Relaxed surfaces of Ni17Sn4Se2Te2Cu (P4mm)

Miller indices refer to the conventional cell with roughly a = 3.8 Å, c = 26.0 Å. A slab's termination, or an adsorbate's site, needn't be the most stable one. Unless it was free, the lattice is the bulk crystal's, which may come from another functional.

A (001) slab (1 Cu, 17 Ni, 2 Se, 4 Sn and 2 Te atoms, net moment 0.7 μB), relaxed in r2SCAN with the first 15 atoms held:
26
Lattice="3.7417 0 0 0 3.7417 0 0 0 37.6869" pbc="T T F"
Ni 1.871 0 12.363
Ni 0 1.871 12.363
Ni 0 0 14.131
Sn 1.871 1.871 14.21
Ni 1.871 0 16.012
Ni 0 1.871 16.012
Se 0 0 17.498
Ni 1.871 1.871 17.798
Se 1.871 1.871 20.076
Ni 1.871 0 21.451
Ni 0 1.871 21.451
Sn 0 0 23.259
Ni 1.871 1.871 23.308
Ni 1.871 0 25.089
Ni 0 1.871 25.089
Te 0 0 7.112
Ni 1.871 0 8.744
Ni 0 1.871 8.744
Sn 1.871 1.871 10.546
Ni 0 0 10.568
Sn 0 0 26.897
Ni 1.871 1.871 26.896
Ni 1.871 0 28.698
Ni 0 1.871 28.698
Cu 0 0 30.307
Te 1.871 1.871 30.574

A (101) slab (3 Cu, 51 Ni, 6 Se, 12 Sn and 6 Te atoms, net moment 1.1 μB), relaxed in r2SCAN with the first 26 atoms held:
78
Lattice="3.7417 0 0 0 26.3484 0 0 0 24.83" pbc="T T F"
Ni 1.871 8.462 10.844
Ni 0 21.971 10.892
Sn 0 10.252 11.101
Sn 1.871 23.753 11.147
Ni 1.871 12.063 11.36
Ni 0 25.549 11.405
Sn 0 13.868 11.619
Sn 1.871 1.029 11.667
Ni 0 2.812 11.923
Ni 1.871 15.651 11.875
Cu 0 17.466 12.135
Ni 1.871 4.58 12.177
Se 1.871 6.835 12.5
Te 0 20.113 12.515
Ni 0 8.197 12.696
Ni 1.871 21.705 12.744
Ni 1.871 10.035 12.959
Ni 0 23.507 13.002
Ni 0 11.797 13.212
Ni 1.871 25.283 13.257
Ni 0 0.684 13.508
Ni 1.871 13.568 13.466
Ni 0 15.386 13.727
Ni 1.871 2.546 13.775
Se 0 4.018 13.986
Te 1.871 17.094 13.972
Sn 0 10.888 7.317
Ni 0 22.93 7.331
Sn 1.871 24.55 7.29
Ni 1.871 9.228 7.405
Sn 0 14.324 7.699
Sn 1.871 1.639 7.871
Ni 1.871 12.576 7.861
Ni 0 26.16 7.905
Cu 0 17.351 7.986
Ni 1.871 15.867 8.217
Ni 0 3.272 8.497
Te 0 20.816 8.62
Se 1.871 7.351 8.745
Ni 1.871 22.409 8.948
Ni 1.871 5.08 8.953
Ni 0 8.736 8.996
Ni 1.871 10.611 9.345
Ni 0 24.154 9.366
Ni 0 12.343 9.539
Ni 1.871 25.856 9.579
Ni 1.871 14.049 9.812
Ni 0 1.218 9.863
Ni 0 15.863 10.018
Te 1.871 17.59 10.027
Ni 1.871 2.991 10.13
Se 0 4.621 10.38
Ni 1.871 7.865 14.564
Ni 0 21.336 14.663
Sn 0 9.695 14.769
Sn 1.871 23.164 14.814
Ni 1.871 11.531 15.008
Ni 0 24.989 15.06
Sn 0 13.359 15.243
Sn 1.871 0.487 15.294
Ni 0 2.313 15.583
Ni 1.871 15.191 15.629
Cu 0 16.873 16.224
Ni 1.871 4.013 16.271
Ni 0 7.695 16.315
Se 1.871 6.413 16.439
Ni 1.871 9.563 16.502
Ni 1.871 21.245 16.455
Te 0 19.678 16.587
Ni 0 23.046 16.572
Ni 0 11.3 16.732
Ni 1.871 24.775 16.779
Ni 0 0.132 17.018
Ni 1.871 12.946 16.999
Ni 1.871 1.813 17.394
Ni 0 14.512 17.421
Se 0 3.123 17.812
Te 1.871 15.884 18.122

A (100) slab (3 Cu, 51 Ni, 6 Se, 12 Sn and 6 Te atoms, net moment 0.1 μB), relaxed in r2SCAN with the first 26 atoms held:
78
Lattice="3.7417 0 0 0 26.0814 0 0 0 23.6343" pbc="T T F"
Ni 0 1.765 10.882
Ni 1.871 3.646 10.882
Se 0 5.132 10.882
Ni 1.871 9.086 10.882
Sn 0 10.894 10.882
Ni 1.871 12.723 10.882
Sn 0 14.547 10.882
Ni 1.871 16.348 10.882
Cu 0 18.181 10.882
Te 0 20.856 10.882
Ni 1.871 22.464 10.882
Ni 0 24.284 10.882
Ni 1.871 26.079 10.882
Sn 1.871 1.845 12.753
Ni 0 3.646 12.753
Ni 1.871 5.432 12.753
Se 1.871 7.71 12.753
Ni 0 9.086 12.753
Ni 1.871 10.943 12.753
Ni 0 12.723 12.753
Ni 1.871 14.513 12.753
Ni 0 16.348 12.753
Te 1.871 18.074 12.753
Ni 0 22.464 12.753
Sn 1.871 24.264 12.753
Ni 0 26.079 12.753
Te 0 21.82 6.521
Cu 0 17.338 6.736
Ni 1.871 23.358 6.718
Se 0 4.714 6.924
Sn 0 14.395 6.918
Ni 1.871 3.329 7.114
Sn 0 10.965 7.051
Ni 1.871 15.977 7.236
Ni 0 24.626 7.225
Ni 1.871 0.038 7.3
Ni 0 1.678 7.314
Ni 1.871 9.34 7.368
Ni 1.871 12.712 7.351
Ni 1.871 5.355 8.478
Te 1.871 17.999 8.715
Se 1.871 7.669 8.943
Ni 0 22.479 8.941
Ni 0 9.074 9.021
Ni 0 12.732 9.042
Ni 0 16.294 9.015
Ni 0 0.005 9.112
Sn 1.871 1.841 9.092
Ni 0 3.685 9.057
Ni 1.871 10.985 9.096
Ni 1.871 14.456 9.079
Sn 1.871 24.231 9.055
Se 0 5.231 14.538
Sn 0 14.551 14.541
Ni 1.871 0.031 14.596
Ni 0 1.778 14.567
Ni 1.871 3.589 14.569
Ni 1.871 9.043 14.638
Sn 0 10.871 14.591
Ni 1.871 12.713 14.559
Ni 0 24.369 14.563
Ni 1.871 16.398 14.66
Ni 1.871 22.522 14.691
Te 0 20.884 14.799
Cu 0 18.05 15.042
Ni 1.871 5.622 15.925
Ni 0 3.616 16.205
Ni 0 0.075 16.283
Ni 1.871 10.989 16.326
Ni 0 12.729 16.313
Ni 1.871 14.364 16.347
Ni 0 9.096 16.382
Ni 0 22.811 16.364
Sn 1.871 1.892 16.576
Ni 0 15.925 16.584
Sn 1.871 24.432 16.622
Se 1.871 7.819 16.66
Te 1.871 17.397 17.058

A (102) slab (3 Cu, 51 Ni, 6 Se, 12 Sn and 6 Te atoms, net moment 0.1 μB), relaxed in r2SCAN with the first 35 atoms held:
78
Lattice="3.7417 0 0 0 27.1338 0 0 0 27.4558" pbc="T T F"
Se 0 1.837 11.351
Cu 0 15.412 11.354
Ni 0 9.65 11.647
Ni 0 23.519 11.734
Ni 1.871 11.37 12.14
Te 0 17.983 12.091
Sn 1.871 25.295 12.243
Ni 1.871 5.637 12.442
Ni 1.871 19.529 12.535
Ni 0 13.134 12.647
Ni 0 27.026 12.74
Sn 0 7.375 12.94
Ni 0 21.278 13.037
Te 1.871 14.793 13.123
Ni 1.871 1.609 13.232
Ni 1.871 9.134 13.445
Ni 1.871 23.003 13.532
Se 1.871 3.799 13.861
Sn 0 10.887 13.948
Ni 0 24.702 14.019
Ni 0 5.121 14.24
Ni 0 19.013 14.333
Ni 1.871 12.619 14.445
Ni 1.871 26.51 14.538
Ni 1.871 6.906 14.752
Sn 1.871 20.743 14.83
Se 0 0.805 14.948
Cu 0 14.38 14.95
Ni 0 8.618 15.243
Ni 0 22.487 15.33
Ni 1.871 10.338 15.737
Te 0 16.951 15.688
Sn 1.871 24.263 15.84
Ni 1.871 4.606 16.038
Ni 1.871 18.497 16.132
Ni 0 21.51 7.329
Sn 1.871 23.107 7.499
Te 0 19.242 8.295
Ni 0 24.587 8.344
Sn 1.871 26.375 8.536
Ni 1.871 20.773 8.856
Ni 1.871 6.871 9.131
Ni 0 0.759 9.324
Sn 0 8.53 9.269
Ni 0 22.42 9.528
Ni 1.871 10.146 10.037
Ni 1.871 24.057 9.968
Ni 1.871 2.545 10.074
Se 1.871 4.826 10.204
Sn 0 11.972 10.239
Ni 0 25.711 10.476
Ni 0 6.166 10.643
Ni 0 20.053 10.662
Ni 1.871 0.302 10.955
Ni 1.871 13.553 10.967
Ni 1.871 7.978 11.239
Sn 1.871 21.756 11.244
Ni 0 12.114 16.281
Ni 0 26.036 16.307
Sn 0 6.323 16.476
Ni 0 20.318 16.527
Ni 1.871 8.075 16.93
Te 1.871 13.634 16.949
Ni 1.871 22.015 17.009
Ni 1.871 0.539 17.169
Sn 0 9.797 17.53
Ni 0 23.685 17.481
Se 1.871 2.883 17.69
Ni 0 4.158 17.764
Ni 1.871 11.45 18.039
Ni 1.871 25.357 18.06
Ni 1.871 5.942 18.207
Se 0 26.621 18.6
Ni 0 7.489 18.697
Ni 1.871 8.801 19.183
Cu 0 12.135 19.275
Ni 0 9.756 20.078
Te 1.871 11.158 20.865

A (112) slab (4 Cu, 68 Ni, 8 Se, 16 Sn and 8 Te atoms, net moment 5.3 μB), relaxed in r2SCAN with the first 38 atoms held:
104
Lattice="5.2916 0 0 0 26.6128 0 0 0 24.2516" pbc="T T F"
Sn 0 0.229 10.739
Ni 2.646 0.152 10.723
Sn 0 13.204 10.671
Ni 2.646 13.171 10.664
Ni 1.323 7.589 10.882
Ni 3.969 7.589 10.882
Ni 1.323 21.226 10.949
Ni 3.969 21.226 10.949
Se 2.646 3.452 11.392
Te 2.646 16.661 11.373
Cu 0 16.766 11.394
Ni 0 3.745 11.452
Ni 1.323 11.154 11.605
Ni 3.969 11.154 11.605
Ni 1.323 24.769 11.668
Ni 3.969 24.769 11.668
Se 0 5.978 11.905
Te 0 19.387 11.926
Ni 1.323 14.707 12.326
Ni 3.969 14.707 12.326
Ni 1.323 1.732 12.393
Ni 3.969 1.732 12.393
Ni 0 9.146 12.548
Sn 2.646 9.098 12.538
Ni 0 22.747 12.607
Sn 2.646 22.728 12.603
Ni 0 12.644 13.257
Sn 2.646 12.678 13.264
Ni 0 26.238 13.316
Sn 2.646 26.316 13.331
Ni 1.323 7.063 13.475
Ni 3.969 7.063 13.475
Ni 1.323 20.7 13.542
Ni 3.969 20.7 13.542
Se 0 2.925 13.985
Ni 2.646 3.219 14.045
Te 0 16.135 13.966
Cu 2.646 16.24 13.987
Sn 2.646 10.063 7.307
Ni 1.364 15.513 7.309
Ni 3.928 15.513 7.309
Sn 2.646 23.773 7.336
Ni 1.344 2.668 7.522
Ni 3.947 2.668 7.522
Ni 0 10.179 7.533
Ni 0 23.897 7.563
Sn 2.646 0.565 7.987
Sn 2.646 13.48 7.954
Ni 0 0.659 8.224
Ni 0 13.624 8.177
Ni 1.276 8.194 8.355
Ni 4.015 8.194 8.355
Te 0 17.237 8.374
Ni 1.263 21.917 8.357
Ni 4.029 21.917 8.357
Cu 2.646 17.298 8.616
Se 0 4.033 8.822
Ni 2.646 4.257 8.967
Ni 1.344 11.624 9.041
Ni 3.947 11.624 9.041
Te 2.646 20.032 9.115
Ni 1.353 25.282 9.095
Ni 3.939 25.282 9.095
Se 2.646 6.554 9.194
Ni 1.321 15.274 9.709
Ni 3.97 15.274 9.709
Ni 1.347 2.226 9.843
Ni 3.944 2.226 9.843
Sn 0 9.611 10.016
Ni 2.646 9.672 10.022
Sn 0 23.256 10.071
Ni 2.646 23.298 10.066
Ni 1.298 10.653 14.146
Ni 3.993 10.653 14.146
Ni 1.283 24.236 14.219
Ni 4.009 24.236 14.219
Se 2.646 5.464 14.465
Te 2.646 18.842 14.528
Ni 1.31 14.235 14.929
Ni 3.981 14.235 14.929
Ni 1.297 1.151 14.992
Ni 3.994 1.151 14.992
Ni 2.646 8.589 15.102
Sn 0 8.539 15.222
Ni 2.646 22.135 15.205
Sn 0 22.082 15.313
Ni 2.646 25.74 15.791
Sn 0 12.247 15.939
Ni 2.646 12.268 15.855
Ni 1.342 6.52 15.987
Ni 3.949 6.52 15.987
Ni 1.342 20.066 16.13
Ni 3.95 20.066 16.13
Sn 0 25.858 16.075
Ni 0 3.015 16.331
Se 2.646 2.457 16.371
Ni 1.447 10.221 16.475
Ni 3.845 10.221 16.475
Ni 1.43 23.79 16.544
Ni 3.861 23.79 16.544
Cu 0 15.898 16.565
Te 2.646 14.598 17.013
Se 0 5.148 17.202
Te 0 18.379 17.33

A (112) slab (4 Cu, 68 Ni, 8 Se, 16 Sn and 8 Te atoms, net moment 5.2 μB), relaxed in r2SCAN with the first 36 atoms held:
104
Lattice="5.2916 0 0 0 26.6128 0 0 0 24.2282" pbc="T T F"
Se 0 5.978 10.265
Te 0 19.387 10.286
Ni 1.323 14.707 10.686
Ni 3.969 14.707 10.686
Ni 1.323 1.732 10.754
Ni 3.969 1.732 10.754
Ni 0 9.146 10.908
Sn 2.646 9.098 10.898
Ni 0 22.747 10.968
Sn 2.646 22.728 10.964
Ni 0 12.644 11.618
Sn 2.646 12.678 11.625
Ni 0 26.238 11.676
Sn 2.646 26.316 11.692
Ni 1.323 7.063 11.835
Ni 3.969 7.063 11.835
Ni 1.323 20.7 11.902
Ni 3.969 20.7 11.902
Se 0 2.925 12.346
Te 0 16.135 12.326
Cu 2.646 16.24 12.347
Ni 2.646 3.219 12.405
Ni 1.323 10.628 12.558
Ni 3.969 10.628 12.558
Ni 1.323 24.243 12.621
Ni 3.969 24.243 12.621
Se 2.646 5.452 12.858
Te 2.646 18.861 12.879
Ni 1.323 1.206 13.347
Ni 3.969 1.206 13.347
Ni 1.323 14.181 13.279
Ni 3.969 14.181 13.279
Sn 0 8.572 13.491
Ni 2.646 8.62 13.501
Sn 0 22.202 13.557
Ni 2.646 22.221 13.561
Te 0 16.858 6.694
Se 0 3.844 7.335
Cu 2.646 17.61 7.277
Te 2.646 20.267 7.423
Se 2.646 6.739 7.586
Ni 2.646 4.409 7.706
Ni 1.435 11.585 7.7
Ni 3.856 11.585 7.7
Ni 1.438 25.18 7.745
Ni 3.854 25.18 7.745
Ni 1.38 15.309 8.08
Ni 3.911 15.309 8.08
Sn 0 9.532 8.183
Sn 0 23.136 8.233
Ni 1.403 2.233 8.266
Ni 3.888 2.233 8.266
Ni 2.646 9.588 8.417
Ni 2.646 23.178 8.452
Sn 0 13.319 8.903
Sn 0 0.252 9.009
Ni 2.646 13.245 9.031
Ni 2.646 0.192 9.108
Ni 1.314 7.597 9.242
Ni 3.978 7.597 9.242
Ni 1.319 21.216 9.286
Ni 3.973 21.216 9.286
Cu 0 16.857 9.53
Ni 0 3.75 9.727
Te 2.646 16.666 9.719
Se 2.646 3.487 9.909
Ni 1.285 11.154 10.013
Ni 4.007 11.154 10.013
Ni 1.29 24.75 10.071
Ni 4.002 24.75 10.071
Sn 0 12.141 14.148
Ni 2.646 12.11 14.168
Ni 2.646 25.741 14.224
Sn 0 25.786 14.205
Ni 1.334 6.534 14.42
Ni 3.958 6.534 14.42
Ni 1.328 20.157 14.54
Ni 3.964 20.157 14.54
Se 2.646 2.334 14.998
Ni 0 2.612 14.983
Ni 1.354 10.131 15.124
Ni 3.937 10.131 15.124
Cu 0 15.493 15.149
Te 2.646 15.394 15.214
Ni 1.348 23.776 15.193
Ni 3.944 23.776 15.193
Se 0 4.854 15.561
Te 0 18.255 15.727
Ni 1.274 0.646 15.848
Ni 4.018 0.646 15.848
Ni 1.264 13.459 15.88
Ni 4.028 13.459 15.88
Ni 0 8.158 15.987
Ni 0 21.79 16.055
Sn 2.646 8.243 16.209
Sn 2.646 21.914 16.274
Ni 0 11.479 16.669
Ni 0 25.253 16.677
Ni 1.364 6.19 16.789
Ni 3.928 6.19 16.789
Sn 2.646 11.605 16.919
Ni 1.365 19.883 16.927
Ni 3.927 19.883 16.927
Sn 2.646 25.369 16.9

A (111) slab (4 Cu, 68 Ni, 8 Se, 16 Sn and 8 Te atoms, net moment 3.8 μB), relaxed in r2SCAN with the first 41 atoms held:
104
Lattice="5.2916 0 0 2.6458 26.2153 0 0 0 24.6615" pbc="T T F"
Ni 3.969 21.949 10.39
Ni 6.615 21.949 10.39
Sn 5.292 10.304 10.538
Ni 2.646 10.353 10.543
Ni 3.969 25.545 10.754
Ni 6.615 25.545 10.754
Ni 2.646 13.904 10.903
Sn 5.292 13.939 10.907
Ni 1.323 2.96 11.123
Ni 3.969 2.96 11.123
Te 2.646 17.448 11.263
Cu 5.292 17.554 11.273
Te 5.292 20.215 11.543
Ni 1.323 8.372 11.672
Ni 3.969 8.372 11.672
Sn 2.646 23.606 11.887
Ni 5.292 23.626 11.889
Ni 1.323 11.991 12.039
Ni 3.969 11.991 12.039
Ni 2.646 0.955 12.249
Sn 5.292 1.034 12.257
Ni 3.969 15.597 12.405
Ni 6.615 15.597 12.405
Se 2.646 4.305 12.589
Ni 5.292 4.603 12.619
Se 5.292 6.869 12.849
Ni 3.969 21.682 13.022
Ni 6.615 21.682 13.022
Sn 2.646 10.037 13.17
Ni 5.292 10.086 13.175
Ni 3.969 25.278 13.387
Ni 6.615 25.278 13.387
Ni 5.292 13.637 13.535
Sn 2.646 13.671 13.539
Ni 1.323 2.693 13.755
Ni 3.969 2.693 13.755
Te 5.292 17.181 13.895
Cu 2.646 17.287 13.906
Te 2.646 19.948 14.176
Ni 1.323 8.105 14.304
Ni 3.969 8.105 14.304
Ni 3.943 15.898 7.306
Ni 6.64 15.898 7.306
Se 5.292 7.727 7.435
Se 2.646 4.787 7.565
Ni 5.292 5.418 7.866
Sn 2.646 10.557 7.867
Ni 3.932 22.317 7.913
Ni 6.651 22.317 7.913
Ni 5.292 10.483 8.03
Sn 2.646 13.975 8.186
Te 5.292 17.716 8.214
Ni 5.292 14.126 8.383
Cu 2.646 17.739 8.443
Ni 3.836 25.831 8.369
Ni 6.747 25.831 8.369
Ni 1.238 3.266 8.594
Ni 4.053 3.266 8.594
Te 2.646 20.443 8.744
Ni 1.339 8.646 9.052
Ni 3.953 8.646 9.052
Sn 5.292 23.927 9.206
Ni 2.646 23.903 9.311
Ni 1.323 12.215 9.412
Ni 3.968 12.215 9.412
Sn 2.646 1.355 9.518
Ni 5.292 1.314 9.636
Ni 3.976 15.903 9.744
Ni 6.608 15.903 9.744
Ni 2.646 4.892 9.999
Se 5.292 4.623 10.101
Se 2.646 7.159 10.226
Ni 2.646 23.349 14.519
Sn 5.292 23.316 14.497
Ni 1.3 11.765 14.618
Ni 3.992 11.765 14.618
Sn 2.646 0.732 14.819
Ni 5.292 0.657 14.845
Ni 3.979 15.399 15.039
Ni 6.605 15.399 15.039
Se 5.292 3.956 15.301
Ni 2.646 4.222 15.257
Se 2.646 6.494 15.552
Ni 3.965 21.386 15.68
Ni 6.618 21.386 15.68
Ni 2.646 9.872 15.756
Sn 5.292 9.833 15.875
Ni 3.954 24.995 16.021
Ni 6.63 24.995 16.021
Sn 5.292 13.545 16.249
Ni 2.646 13.564 16.164
Ni 1.364 2.341 16.3
Ni 3.927 2.341 16.3
Cu 5.292 17.259 16.497
Ni 1.36 7.933 16.728
Ni 3.932 7.933 16.728
Ni 1.449 11.606 16.994
Ni 3.843 11.606 16.994
Ni 5.292 23.051 17.006
Te 2.646 16.017 17.067
Te 5.292 19.834 17.101
Sn 2.646 23.071 17.178
Ni 2.646 0.442 17.333
Sn 5.292 0.53 17.529
